Relaxed structures from a DFT study of an adlayer of (CH3)3CN on Al-terminated Al3Ta(110)

They can include metastable forms and reference structures, such as a clean host or a free molecule. Learned potentials proposed many of the starting structures, and made any amorphous part.

A slab (Al88C36H81N9Ta24), relaxed in rev-vdW-DF2 with the first 64 atoms held:
238
Lattice="13.8361 0 0 -3.2695 13.4442 0 0 0 27.5" pbc="T T F"
Al 2.39 0.84 6
Al 9.308 0.84 6
Al 0.252 2.521 6
Al 7.17 2.521 6
Al 5.032 4.201 6
Al 11.95 4.201 6
Al 2.893 5.882 6
Al 9.811 5.882 6
Al 0.755 7.562 6
Al 7.673 7.562 6
Al -1.383 9.243 6
Al 5.535 9.243 6
Al 3.397 10.923 6
Al 10.315 10.923 6
Al 1.259 12.604 6
Al 8.177 12.604 6
Al 0 0 7.36
Ta 6.918 0 7.36
Al 4.78 1.681 7.36
Ta 11.698 1.681 7.36
Ta 2.642 3.361 7.36
Al 9.56 3.361 7.36
Al 0.503 5.042 7.36
Ta 7.421 5.042 7.36
Ta -1.635 6.722 7.36
Al 5.283 6.722 7.36
Ta 3.145 8.403 7.36
Al 10.063 8.403 7.36
Al 1.007 10.083 7.36
Ta 7.925 10.083 7.36
Ta -1.131 11.764 7.36
Al 5.787 11.764 7.36
Al 2.39 0.84 8.72
Al 9.308 0.84 8.72
Al 0.252 2.521 8.72
Al 7.17 2.521 8.72
Al 5.032 4.201 8.72
Al 11.95 4.201 8.72
Al 2.893 5.882 8.72
Al 9.811 5.882 8.72
Al 0.755 7.562 8.72
Al 7.673 7.562 8.72
Al -1.383 9.243 8.72
Al 5.535 9.243 8.72
Al 3.397 10.923 8.72
Al 10.315 10.923 8.72
Al 1.259 12.604 8.72
Al 8.177 12.604 8.72
Ta 0 0 10.079
Al 6.918 0 10.079
Ta 4.78 1.681 10.079
Al 11.698 1.681 10.079
Al 2.642 3.361 10.079
Ta 9.56 3.361 10.079
Ta 0.503 5.042 10.079
Al 7.421 5.042 10.079
Al -1.635 6.722 10.079
Ta 5.283 6.722 10.079
Al 3.145 8.403 10.079
Ta 10.063 8.403 10.079
Ta 1.007 10.083 10.079
Al 7.925 10.083 10.079
Al -1.131 11.764 10.079
Ta 5.787 11.764 10.079
Al 2.373 0.868 11.39
Al 0.231 2.51 11.448
Al 7.172 2.54 11.393
Al 9.831 5.862 11.398
Al 7.705 7.548 11.426
Al 0.778 7.559 11.444
Al 5.551 9.235 11.377
Al 3.396 10.94 11.429
Al 10.308 10.918 11.398
Al 1.261 12.626 11.401
Al 9.286 0.834 11.456
Al 2.909 5.874 11.462
Al -1.379 9.246 11.536
Al 8.164 12.573 11.5
Al 5.031 4.203 11.572
Al 11.937 4.177 11.586
Ta 11.648 1.572 12.69
Ta -1.571 6.72 12.732
Ta 6.891 0.033 12.827
Ta 3.137 8.4 12.84
Ta 7.984 10.079 12.832
Ta -1.167 11.817 12.796
Ta 2.568 3.346 12.857
Al 9.616 3.305 12.943
Al 0.502 5.04 12.873
Ta 7.503 5.061 12.88
Al 10.165 8.436 12.884
Al 0.946 10.05 12.881
Al 10.496 13.441 12.884
Al 4.764 1.767 12.983
Al 5.289 6.661 13.001
Al 5.84 11.86 12.954
Al 2.351 0.79 13.966
Al 7.131 2.581 13.997
Al 10.109 5.857 13.966
Al 7.636 7.656 14.023
Al 5.554 9.27 13.967
Al 3.469 10.882 14.041
Al 10.418 10.895 13.998
Al 1.142 12.651 13.979
Al -0.199 2.671 14.091
Al 2.98 5.753 14.126
Al 0.577 7.667 14.131
Al 9.278 0.925 14.347
N 1.52 2.261 14.697
Al 8.176 13.026 14.66
N 8.476 6.186 14.772
N 2.332 7.385 14.808
N 8.746 11.224 14.785
N 2.732 12.377 14.86
Al 5.156 4.217 14.97
Al -1.217 5.494 15.142
Al -1.028 10.903 15.365
H 8.928 8.715 15.759
H 2.153 9.886 15.826
N 10.186 0.282 15.868
H 5.372 1.283 15.85
H 9.371 4.032 15.914
H 7.129 1.229 15.989
H 4.518 8.887 16.068
H 3.718 1.61 16.235
C 1.673 2.299 16.189
H 1.193 4.376 16.228
H 4.679 7.104 16.187
C 2.617 7.811 16.223
H 10.462 9.499 16.249
H 6.799 9.726 16.166
C 8.68 10.775 16.229
H 2.445 0.299 16.261
H 7.608 3.982 16.307
C 8.503 5.965 16.256
H 10.189 7.398 16.284
C 2.875 12.769 16.296
C 6.2 0.833 16.409
H 0.089 0.854 16.351
H 2.971 4 16.359
C 9.373 9.454 16.434
H 5.012 12.436 16.394
C 8.564 4.477 16.526
C 4.104 7.976 16.53
H 0.798 8.981 16.541
C 1.897 9.097 16.548
H 6.631 11.471 16.474
C 2.732 1.313 16.611
H -0.421 2.573 16.602
C 1.955 3.701 16.641
H 6.376 6.093 16.637
H 7.212 7.687 16.599
N 5.172 4.079 16.727
C 7.238 10.59 16.692
H 10.516 11.802 16.737
H 0.742 12.82 16.716
C 0.367 1.827 16.786
H 8.652 2.204 16.799
N -1.096 5.05 16.796
H 10.597 5.769 16.784
C 9.811 6.53 16.828
H 4.017 10.991 16.773
H 9.054 12.842 16.808
H 11.391 2.455 16.858
H 1.048 6.468 16.877
C 7.295 6.63 16.905
C 4.095 12.085 16.887
N -1.203 10.755 17.044
C 9.449 11.839 17.009
H 2.703 5.838 17.06
C 2.081 6.732 17.144
H 1.482 11.273 17.065
C 1.651 12.345 17.093
C 10.155 0.722 17.313
H 6.125 1.169 17.448
H 12.274 1.037 17.479
H 9.237 9.106 17.467
C 8.921 1.553 17.634
C 11.359 1.614 17.567
H 8.818 4.293 17.572
H 4.247 8.08 17.617
H 2.178 9.438 17.553
H 2.799 1.223 17.699
H 1.876 3.779 17.728
H 7.199 10.372 17.77
H 8.068 0.924 17.893
H 0.453 1.703 17.878
H 9.684 6.81 17.884
H 11.895 7.284 17.898
H 7.382 6.63 18.002
H 4.165 12.29 17.965
H 10.735 4.159 18.105
H 9.387 11.689 18.092
H 1.768 12.652 18.145
C 5.187 4.032 18.183
C -1.191 5.266 18.224
H 2.106 7.07 18.192
H -0.21 7.215 18.235
H 7.09 2.961 18.331
H 5.097 6.224 18.402
H 6.096 12.371 18.371
C 6.901 13.104 18.449
H 4.706 1.901 18.512
H 9.13 2.189 18.507
C -1.179 6.783 18.502
C -1.244 10.776 18.485
H 11.33 2.012 18.59
H 3.29 2.978 18.582
H 11.355 8.975 18.603
H 7.847 12.575 18.553
H -2.236 12.732 18.553
H 7.23 4.705 18.666
H 3.557 5.396 18.744
C 4.35 2.89 18.82
C 6.597 3.823 18.787
H 0.937 5.126 18.79
C 4.644 5.329 18.838
H 0.151 9.122 18.844
H -0.472 12.804 18.795
H 0.036 3.584 18.932
C 11.343 4.659 18.859
H 10.445 10.468 18.895
H 0.922 10.728 18.91
C -1.378 12.224 19.016
C -0.024 4.674 19.054
C 11.401 9.966 19.061
C 0.016 10.164 19.152
H 10.73 5.436 19.339
H 10.015 0.213 19.389
H 11.592 3.917 19.631
H -1.368 6.996 19.568
H 4.446 2.953 19.915
H 6.504 3.631 19.867
H 4.882 5.315 19.914
H -0.211 4.884 20.119
H -2.312 9.84 20.148
H -1.522 12.224 20.109
H -0.104 10.182 20.247

A slab (Al88C36H81N9Ta24), relaxed in rev-vdW-DF2 with the first 64 atoms held:
238
Lattice="13.8361 0 0 -3.2695 13.4442 0 0 0 27.5" pbc="T T F"
Al 2.39 0.84 6
Al 9.308 0.84 6
Al 0.252 2.521 6
Al 7.17 2.521 6
Al 5.032 4.201 6
Al 11.95 4.201 6
Al 2.893 5.882 6
Al 9.811 5.882 6
Al 0.755 7.562 6
Al 7.673 7.562 6
Al -1.383 9.243 6
Al 5.535 9.243 6
Al 3.397 10.923 6
Al 10.315 10.923 6
Al 1.259 12.604 6
Al 8.177 12.604 6
Al 0 0 7.36
Ta 6.918 0 7.36
Al 4.78 1.681 7.36
Ta 11.698 1.681 7.36
Ta 2.642 3.361 7.36
Al 9.56 3.361 7.36
Al 0.503 5.042 7.36
Ta 7.421 5.042 7.36
Ta -1.635 6.722 7.36
Al 5.283 6.722 7.36
Ta 3.145 8.403 7.36
Al 10.063 8.403 7.36
Al 1.007 10.083 7.36
Ta 7.925 10.083 7.36
Ta -1.131 11.764 7.36
Al 5.787 11.764 7.36
Al 2.39 0.84 8.72
Al 9.308 0.84 8.72
Al 0.252 2.521 8.72
Al 7.17 2.521 8.72
Al 5.032 4.201 8.72
Al 11.95 4.201 8.72
Al 2.893 5.882 8.72
Al 9.811 5.882 8.72
Al 0.755 7.562 8.72
Al 7.673 7.562 8.72
Al -1.383 9.243 8.72
Al 5.535 9.243 8.72
Al 3.397 10.923 8.72
Al 10.315 10.923 8.72
Al 1.259 12.604 8.72
Al 8.177 12.604 8.72
Ta 0 0 10.079
Al 6.918 0 10.079
Ta 4.78 1.681 10.079
Al 11.698 1.681 10.079
Al 2.642 3.361 10.079
Ta 9.56 3.361 10.079
Ta 0.503 5.042 10.079
Al 7.421 5.042 10.079
Al -1.635 6.722 10.079
Ta 5.283 6.722 10.079
Al 3.145 8.403 10.079
Ta 10.063 8.403 10.079
Ta 1.007 10.083 10.079
Al 7.925 10.083 10.079
Al -1.131 11.764 10.079
Ta 5.787 11.764 10.079
Al 5.032 4.222 11.347
Al 7.15 2.537 11.375
Al 11.971 4.209 11.402
Al 0.748 7.581 11.384
Al 7.69 7.552 11.424
Al -1.415 9.215 11.448
Al 5.538 9.265 11.371
Al 3.377 10.965 11.428
Al 8.129 12.618 11.376
Al 0.289 2.488 11.466
Al 2.903 5.934 11.527
Al 9.837 5.884 11.533
Al 10.3 10.919 11.479
Al 2.36 0.782 11.603
Al 9.285 0.879 11.577
Al 1.196 12.561 11.563
Ta 6.814 0.046 12.648
Ta 3.132 8.498 12.707
Ta -1.198 11.639 12.662
Al 4.723 1.62 12.827
Ta 11.784 1.675 12.821
Ta 2.736 3.424 12.753
Ta 7.888 10.118 12.84
Al 9.561 3.31 12.915
Ta 7.429 5.028 12.855
Al 0.608 5.091 12.907
Ta -1.585 6.714 12.862
Al 5.195 6.688 12.928
Al 0.926 10.045 12.939
Al 10.087 8.464 12.951
Al 5.683 12.027 13.035
Al 0.482 0.153 13.638
Al 5.056 4.115 13.915
Al 8.533 12.685 13.892
Al 7.238 2.317 13.966
Al 12.062 4.054 13.962
Al 0.887 7.524 13.993
Al 5.426 9.237 13.954
Al 0.47 2.695 14.142
Al 7.607 7.667 14.054
Al 3.202 10.949 14.106
Al 9.788 5.901 14.278
Al -1.357 9.31 14.364
N 6.372 10.9 14.38
Al 10.497 10.943 14.351
Al 3.007 1.78 14.927
Al 2.735 5.475 14.911
N 11.499 5.539 14.889
Al 2.096 13.231 15.002
N 8.152 6.239 15.11
N 1.186 1.298 15.206
Al 10.562 1.741 15.284
H 5.583 5.522 15.407
N 2.392 11.525 15.647
N -2.372 10.127 15.751
N 4.364 1.026 15.937
H 7.372 3.721 15.903
H 0.891 9.255 15.9
C 6.367 11.068 15.888
H 5.77 13.152 15.912
H 0.172 4.609 15.961
H 2.612 8.851 16.05
H 4.403 12.009 16.004
H 5.489 3.347 16.144
H -0.044 6.888 16.137
H 8.482 10.711 16.061
H 9.727 13.266 16.122
H 5.711 7.062 16.222
H -1.611 7.738 16.187
H 8.005 12.446 16.172
C 12.069 5.589 16.277
C 5.994 6.003 16.302
H 6.726 8.966 16.286
H 4.981 9.386 16.273
C 5.435 12.182 16.316
H 12.612 3.485 16.392
C 7.493 5.81 16.4
H 10.354 7.838 16.423
C 7.725 11.407 16.431
H 7.118 1.547 16.521
C -0.763 4.477 16.537
H -1.865 12.304 16.45
C 0.881 0.954 16.639
H 8.902 4.153 16.634
C -1.057 6.88 16.571
H 9.092 9.039 16.607
C 1.769 9.333 16.568
C 5.991 9.74 16.555
H 12.59 1.468 16.658
C 7.831 4.359 16.668
N 2.81 5.559 16.656
C 13.264 0.622 16.828
H -0.099 11.184 16.752
H -0.513 13.401 16.758
C 2.018 10.798 16.878
N 10.401 2.069 16.958
H 3.965 3.487 17.035
H 10.102 6.027 16.994
C -1.552 13.197 17.008
C 4.978 3.061 17.079
C 10.02 8.664 17.058
C 11.057 9.778 17.149
C 5.001 1.554 17.186
H 10.613 4.333 17.216
H 5.471 5.576 17.159
H 3.259 13.443 17.172
C 6.461 1.09 17.28
H 0.652 3.008 17.343
C 10.934 5.381 17.263
H 9.83 11.601 17.263
H 2.313 2.438 17.355
H 3.746 7.91 17.36
C 0.738 11.38 17.433
H 5.448 12.262 17.409
C 1.272 2.134 17.53
H 7.67 7.696 17.529
H 1.554 8.777 17.486
H -0.708 9.061 17.547
H 7.703 11.372 17.528
H 0.857 12.455 17.539
H 7.453 4.047 17.645
H -0.471 4.525 17.594
C 7.835 6.624 17.674
H -0.949 6.979 17.652
H 6.001 9.828 17.652
H 13.08 0.245 17.844
H 4.014 10.428 17.76
H 5.516 3.531 17.91
C 10.359 10.924 17.925
C 2.863 6.015 18.031
H 0.97 7.105 17.965
C 3.056 10.877 18.023
H 8.841 6.466 18.063
H 9.787 8.281 18.06
C -1.607 9.36 18.084
H -1.614 12.991 18.086
C 3.758 7.273 18.247
H 6.881 1.333 18.265
H 11.24 5.62 18.295
H 3.232 11.911 18.346
C 10.396 1.982 18.408
H 0.508 10.962 18.422
H 7.694 13.312 18.441
H 7.142 6.289 18.461
H 4.8 6.996 18.453
H -2.771 11.52 18.507
H 9.215 0.165 18.642
H 3.29 1.216 18.585
C 4.379 1.168 18.562
H 1.177 1.866 18.595
H 0.832 5.445 18.587
C 1.456 6.348 18.576
H 9.634 10.497 18.637
H 8.287 2.496 18.699
H -1.916 8.529 18.738
H -1.327 10.191 18.739
H 12.591 1.969 18.753
H 4.684 0.165 18.886
C 10.218 0.529 18.899
H 11.851 3.58 18.854
H 9.387 3.874 18.935
H 2.838 4.005 18.948
H 4.457 4.759 18.92
H 2.66 10.325 18.89
C 3.387 4.952 19.039
C 11.701 2.517 19.069
C 9.265 2.794 19.087
H 3.404 7.864 19.106
H 4.761 1.874 19.317
H 1.526 6.724 19.61
H 10.329 0.471 19.995
H 3.239 5.336 20.061
H 11.615 2.413 20.162
H 9.277 2.606 20.173

A slab (Al88C40H90N10Ta24), relaxed in rev-vdW-DF2 with the first 64 atoms held:
252
Lattice="13.8361 0 0 -3.2695 13.4442 0 0 0 27.5" pbc="T T F"
Al 2.39 0.84 6
Al 9.308 0.84 6
Al 0.252 2.521 6
Al 7.17 2.521 6
Al 5.032 4.201 6
Al 11.95 4.201 6
Al 2.893 5.882 6
Al 9.811 5.882 6
Al 0.755 7.562 6
Al 7.673 7.562 6
Al -1.383 9.243 6
Al 5.535 9.243 6
Al 3.397 10.923 6
Al 10.315 10.923 6
Al 1.259 12.604 6
Al 8.177 12.604 6
Al 0 0 7.36
Ta 6.918 0 7.36
Al 4.78 1.681 7.36
Ta 11.698 1.681 7.36
Ta 2.642 3.361 7.36
Al 9.56 3.361 7.36
Al 0.503 5.042 7.36
Ta 7.421 5.042 7.36
Ta -1.635 6.722 7.36
Al 5.283 6.722 7.36
Ta 3.145 8.403 7.36
Al 10.063 8.403 7.36
Al 1.007 10.083 7.36
Ta 7.925 10.083 7.36
Ta -1.131 11.764 7.36
Al 5.787 11.764 7.36
Al 2.39 0.84 8.72
Al 9.308 0.84 8.72
Al 0.252 2.521 8.72
Al 7.17 2.521 8.72
Al 5.032 4.201 8.72
Al 11.95 4.201 8.72
Al 2.893 5.882 8.72
Al 9.811 5.882 8.72
Al 0.755 7.562 8.72
Al 7.673 7.562 8.72
Al -1.383 9.243 8.72
Al 5.535 9.243 8.72
Al 3.397 10.923 8.72
Al 10.315 10.923 8.72
Al 1.259 12.604 8.72
Al 8.177 12.604 8.72
Ta 0 0 10.079
Al 6.918 0 10.079
Ta 4.78 1.681 10.079
Al 11.698 1.681 10.079
Al 2.642 3.361 10.079
Ta 9.56 3.361 10.079
Ta 0.503 5.042 10.079
Al 7.421 5.042 10.079
Al -1.635 6.722 10.079
Ta 5.283 6.722 10.079
Al 3.145 8.403 10.079
Ta 10.063 8.403 10.079
Ta 1.007 10.083 10.079
Al 7.925 10.083 10.079
Al -1.131 11.764 10.079
Ta 5.787 11.764 10.079
Al 7.181 2.489 11.31
Al 5.023 4.208 11.349
Al -1.372 9.211 11.31
Al 10.306 10.93 11.349
Al 0.232 2.542 11.434
Al 5.516 9.264 11.434
Al 2.35 0.844 11.453
Al 9.292 0.841 11.514
Al 2.87 5.887 11.47
Al 9.829 5.886 11.461
Al 0.74 7.564 11.514
Al 7.633 7.566 11.453
Al 1.276 12.608 11.462
Al 8.153 12.609 11.47
Al 11.96 4.226 11.564
Al 3.407 10.948 11.563
Ta 7.425 5.034 12.746
Ta -1.128 11.756 12.746
Ta 6.916 0.05 12.777
Ta 11.62 1.679 12.796
Ta 2.617 3.396 12.85
Al 9.576 3.478 12.842
Ta -1.636 6.772 12.777
Ta 3.068 8.402 12.796
Ta 7.9 10.117 12.85
Al 1.023 10.201 12.842
Al 0.506 5.115 12.933
Al 5.789 11.837 12.934
Al 13.716 0.071 12.961
Al 4.744 1.604 12.951
Al 5.164 6.794 12.961
Al 10.027 8.326 12.951
Al 7.148 2.587 13.782
Al -1.405 9.309 13.783
Al 5.032 4.168 13.892
Al 10.315 10.89 13.892
Al 2.448 0.785 14.102
Al 0.021 2.648 14.058
Al 7.731 7.507 14.102
Al 5.305 9.369 14.058
N 6.115 5.81 14.338
N -2.439 12.531 14.338
Al 9.921 5.724 14.406
Al 2.831 5.868 14.364
Al 1.367 12.446 14.407
Al 8.114 12.589 14.365
Al 9.683 0.952 14.637
N 7.807 1.074 14.62
Al 1.13 7.676 14.637
N -0.745 7.796 14.619
Al 11.282 3.502 14.933
Al 2.73 10.226 14.932
N 1.487 2.071 15.086
N 6.77 8.793 15.087
H 5.484 2.045 15.384
H 10.767 8.765 15.384
H 3.493 3.396 15.822
H 1.259 4.652 15.844
C 6.201 5.751 15.849
H 8.774 10.12 15.823
H 6.539 11.373 15.845
C -2.353 12.473 15.849
N 2.019 6.652 15.939
N 7.301 13.372 15.94
H 0.064 0.97 16.011
C 7.305 1.015 16.015
H 4.186 6.395 16
C -1.248 7.736 16.015
H 5.348 7.692 16.011
H 9.467 13.118 16
H 5.21 0.455 16.08
H 6.653 3.663 16.073
H 4.913 4.004 16.075
N 10.401 4.62 16.15
H 8.295 5.24 16.144
H 12.231 5.637 16.08
H 10.493 7.175 16.081
H -1.901 10.385 16.073
H 10.196 10.725 16.074
N 1.847 11.343 16.149
H -0.26 11.962 16.144
H 3.677 12.361 16.08
C 5.834 1.352 16.16
H -0.158 3.651 16.246
C 11.117 8.072 16.16
H 5.124 10.37 16.248
H 2.707 0.273 16.264
H 8.17 3.014 16.27
H 7.992 6.995 16.264
H -0.384 9.735 16.27
C 5.895 4.371 16.387
C 7.566 6.004 16.446
H 0.083 6.123 16.376
C 5.17 6.685 16.37
C -2.659 11.092 16.386
C -0.988 12.726 16.446
H 5.365 12.846 16.378
C 10.452 13.407 16.37
H 3.619 1.762 16.459
C 1.682 2.612 16.496
C 0.885 3.891 16.532
H 8.903 8.486 16.457
C 6.965 9.334 16.497
C 6.166 10.612 16.533
C 3.169 2.741 16.637
C -0.959 6.368 16.561
C 8.452 9.464 16.637
C 4.324 13.092 16.562
C 8.108 2.043 16.776
C -0.445 8.764 16.776
H 12.289 1.542 16.911
H 9.146 1.708 16.852
H 3.738 8.265 16.91
H 0.593 8.429 16.852
H 5.631 1.807 17.135
H 10.914 8.528 17.135
H 3.703 5.023 17.231
H 8.986 11.746 17.232
C 2.281 6.705 17.439
C 7.563 13.426 17.44
H 0.82 4.326 17.531
H 5.87 4.382 17.489
H 7.451 5.928 17.536
H 5.144 6.663 17.458
H 6.102 11.047 17.532
H -2.684 11.104 17.489
H -1.104 12.651 17.536
H 10.426 13.385 17.457
H 10.784 2.129 17.561
H 3.514 3.087 17.616
H -1.133 6.34 17.632
H 2.233 8.852 17.561
H 8.798 9.809 17.616
H 4.149 13.064 17.633
C 11.524 1.333 17.66
H 12.43 3.846 17.677
C 10.416 4.791 17.706
C 2.973 8.056 17.659
H 3.878 10.573 17.677
C 1.861 11.515 17.705
H 4.048 0.025 17.843
C 1.242 1.921 17.837
H 7.706 2.183 17.787
H 9.333 6.745 17.847
C 6.527 8.642 17.838
H -0.847 8.903 17.787
H 1.665 0.935 18.032
H 0.161 1.896 17.981
C 3.12 5.524 17.99
H 6.951 7.657 18.032
H 5.446 8.617 17.983
C 8.402 12.245 17.991
H 8.293 4.246 18.107
H -0.262 10.967 18.105
H 5.785 0.149 18.159
H 11.071 6.87 18.158
C 10.201 6.228 18.265
C 1.645 12.952 18.263
H 9.451 2.932 18.404
C 9.301 4.007 18.448
C 11.73 4.284 18.389
H 0.899 9.655 18.402
C 0.747 10.729 18.447
C 3.176 11.008 18.389
H 9.011 0.829 18.52
H 2.475 4.773 18.46
C 1.161 6.721 18.549
H 0.459 7.553 18.521
H 7.757 11.494 18.46
C 6.442 13.442 18.549
H 1.643 2.589 18.616
H 0.592 5.788 18.611
H 6.928 9.31 18.617
H 5.874 12.51 18.611
H 11.963 1.41 18.668
H 3.411 8.133 18.668
H 3.804 5.878 18.778
H 9.086 12.6 18.779
H 12.255 5.091 18.916
H 3.698 11.816 18.918
H 11.507 3.523 19.146
H 2.952 10.245 19.144
H 10.025 6.133 19.346
H 1.467 12.857 19.344
H 10.268 0.089 19.497
H 9.359 4.272 19.515
H 1.717 6.812 19.497
H 0.805 10.994 19.513

A slab (Al88C40H90N10Ta24), relaxed in rev-vdW-DF2 with the first 64 atoms held:
252
Lattice="13.8361 0 0 -3.2695 13.4442 0 0 0 27.5" pbc="T T F"
Al 2.39 0.84 6
Al 9.308 0.84 6
Al 0.252 2.521 6
Al 7.17 2.521 6
Al 5.032 4.201 6
Al 11.95 4.201 6
Al 2.893 5.882 6
Al 9.811 5.882 6
Al 0.755 7.562 6
Al 7.673 7.562 6
Al -1.383 9.243 6
Al 5.535 9.243 6
Al 3.397 10.923 6
Al 10.315 10.923 6
Al 1.259 12.604 6
Al 8.177 12.604 6
Al 0 0 7.36
Ta 6.918 0 7.36
Al 4.78 1.681 7.36
Ta 11.698 1.681 7.36
Ta 2.642 3.361 7.36
Al 9.56 3.361 7.36
Al 0.503 5.042 7.36
Ta 7.421 5.042 7.36
Ta -1.635 6.722 7.36
Al 5.283 6.722 7.36
Ta 3.145 8.403 7.36
Al 10.063 8.403 7.36
Al 1.007 10.083 7.36
Ta 7.925 10.083 7.36
Ta -1.131 11.764 7.36
Al 5.787 11.764 7.36
Al 2.39 0.84 8.72
Al 9.308 0.84 8.72
Al 0.252 2.521 8.72
Al 7.17 2.521 8.72
Al 5.032 4.201 8.72
Al 11.95 4.201 8.72
Al 2.893 5.882 8.72
Al 9.811 5.882 8.72
Al 0.755 7.562 8.72
Al 7.673 7.562 8.72
Al -1.383 9.243 8.72
Al 5.535 9.243 8.72
Al 3.397 10.923 8.72
Al 10.315 10.923 8.72
Al 1.259 12.604 8.72
Al 8.177 12.604 8.72
Ta 0 0 10.079
Al 6.918 0 10.079
Ta 4.78 1.681 10.079
Al 11.698 1.681 10.079
Al 2.642 3.361 10.079
Ta 9.56 3.361 10.079
Ta 0.503 5.042 10.079
Al 7.421 5.042 10.079
Al -1.635 6.722 10.079
Ta 5.283 6.722 10.079
Al 3.145 8.403 10.079
Ta 10.063 8.403 10.079
Ta 1.007 10.083 10.079
Al 7.925 10.083 10.079
Al -1.131 11.764 10.079
Ta 5.787 11.764 10.079
Al 7.183 2.487 11.31
Al 5.025 4.207 11.35
Al -1.37 9.21 11.311
Al 10.308 10.929 11.349
Al 0.234 2.541 11.434
Al 5.517 9.263 11.434
Al 2.35 0.842 11.452
Al 9.296 0.84 11.515
Al 2.873 5.886 11.47
Al 9.831 5.884 11.461
Al 0.742 7.562 11.514
Al 7.634 7.564 11.452
Al 1.278 12.607 11.462
Al 8.157 12.607 11.47
Al 11.962 4.223 11.564
Al 3.409 10.946 11.562
Ta 7.429 5.031 12.745
Ta -1.125 11.754 12.746
Ta 6.921 0.047 12.777
Ta 11.627 1.675 12.796
Ta 2.622 3.393 12.848
Al 9.58 3.474 12.842
Ta -1.631 6.769 12.777
Ta 3.073 8.399 12.795
Ta 7.904 10.114 12.848
Al 1.028 10.198 12.842
Al 4.754 1.607 12.947
Al 0.51 5.11 12.934
Al 10.035 8.325 12.949
Al 5.792 11.832 12.934
Al 13.725 0.067 12.966
Al 5.171 6.79 12.964
Al 7.154 2.583 13.784
Al -1.399 9.304 13.784
Al 5.036 4.162 13.894
Al 10.317 10.88 13.893
Al 2.465 0.786 14.098
Al 0.031 2.64 14.061
Al 7.744 7.506 14.1
Al 5.311 9.364 14.06
N 6.115 5.796 14.339
N -2.445 12.508 14.339
Al 9.931 5.72 14.401
Al 2.837 5.862 14.364
Al 1.379 12.443 14.403
Al 8.12 12.583 14.364
Al 9.688 0.946 14.635
N 7.813 1.069 14.62
Al 1.138 7.671 14.636
N -0.738 7.79 14.619
Al 11.288 3.49 14.936
Al 2.732 10.213 14.937
N 1.495 2.059 15.089
N 6.776 8.784 15.087
H 5.487 2.032 15.386
H 10.775 8.749 15.385
H 3.525 3.334 15.814
C 6.209 5.74 15.849
H 8.782 10.109 15.821
C -2.349 12.454 15.848
H 1.293 4.645 15.855
N 2.028 6.646 15.938
H 6.554 11.367 15.857
N 7.308 13.365 15.937
H 0.076 0.954 16.011
C 7.312 1.008 16.016
H 4.197 6.388 16.001
C -1.238 7.725 16.016
H 5.361 7.683 16.013
H 9.475 13.104 16.001
H 5.219 0.442 16.085
H 6.651 3.648 16.072
H 4.914 4.001 16.084
H 8.303 5.224 16.137
H 12.242 5.625 16.075
H 10.504 7.16 16.084
H -1.895 10.367 16.077
H 10.202 10.706 16.08
H -0.254 11.942 16.135
H 3.686 12.352 16.081
C 5.84 1.341 16.163
H -0.134 3.653 16.238
N 10.412 4.607 16.152
C 11.126 8.058 16.163
H 5.136 10.363 16.245
N 1.857 11.332 16.153
H 2.714 0.252 16.254
H 8.174 3.008 16.272
H 8.005 6.979 16.259
H -0.376 9.724 16.275
C 5.9 4.362 16.39
C 7.577 5.989 16.442
H 0.095 6.111 16.37
C 5.181 6.676 16.372
C -2.653 11.075 16.39
C -0.981 12.706 16.44
H 5.374 12.838 16.378
C 10.46 13.392 16.371
H 3.62 1.719 16.501
C 1.694 2.597 16.498
C 0.908 3.882 16.535
H 8.912 8.474 16.453
C 6.974 9.322 16.498
C 6.177 10.601 16.538
C 3.183 2.709 16.645
C -0.946 6.355 16.557
C 8.462 9.452 16.635
C 4.332 13.084 16.562
C 8.115 2.036 16.776
C -0.436 8.751 16.778
H 12.301 1.529 16.907
H 9.153 1.702 16.851
H 3.751 8.255 16.912
H 0.602 8.417 16.853
H 5.639 1.797 17.138
H 10.923 8.514 17.137
H 3.7 5.006 17.217
H 8.99 11.733 17.228
C 2.292 6.696 17.438
C 7.571 13.418 17.437
H 0.838 4.311 17.536
H 5.882 4.373 17.492
H 7.465 5.913 17.533
H 5.155 6.653 17.459
H 6.107 11.029 17.54
H -2.675 11.09 17.493
H -1.091 12.633 17.53
H 10.435 13.37 17.458
H 10.797 2.12 17.555
H 3.526 3.078 17.617
H -1.119 6.325 17.628
H 2.246 8.842 17.563
H 8.809 9.796 17.614
H 4.157 13.057 17.632
C 11.535 1.323 17.656
H 12.448 3.837 17.672
C 10.431 4.779 17.708
C 2.985 8.045 17.661
H 3.889 10.559 17.678
C 1.873 11.502 17.709
C 1.247 1.906 17.837
H 7.714 2.174 17.788
C 6.54 8.628 17.838
H -0.837 8.889 17.79
H 4.053 0.006 17.854
H 9.347 6.731 17.852
H 1.662 0.916 18.028
H 0.165 1.89 17.979
C 3.13 5.511 17.983
H 6.963 7.642 18.028
H 5.459 8.603 17.987
C 8.408 12.235 17.988
H 8.309 4.236 18.113
H -0.248 10.954 18.109
H 5.791 0.139 18.161
H 11.085 6.857 18.161
C 10.216 6.215 18.268
C 1.654 12.937 18.269
H 9.466 2.919 18.402
C 11.748 4.271 18.387
H 0.912 9.64 18.403
C 0.761 10.715 18.45
C 3.189 10.997 18.391
H 9.021 0.824 18.519
C 9.318 3.994 18.45
H 2.486 4.765 18.462
C 1.173 6.71 18.548
H 0.473 7.543 18.524
H 7.763 11.485 18.459
C 6.452 13.435 18.547
H 1.653 2.568 18.619
H 0.603 5.779 18.608
H 6.944 9.294 18.618
H 5.882 12.504 18.61
H 11.972 1.401 18.665
H 3.424 8.121 18.67
H 3.826 5.862 18.762
H 9.094 12.589 18.774
H 12.272 5.078 18.916
H 3.713 11.806 18.917
H 11.526 3.507 19.142
H 2.967 10.236 19.149
H 10.042 6.118 19.35
H 1.482 12.841 19.351
H 10.278 0.082 19.495
H 9.379 4.255 19.518
H 1.73 6.797 19.496
H 0.818 10.977 19.517
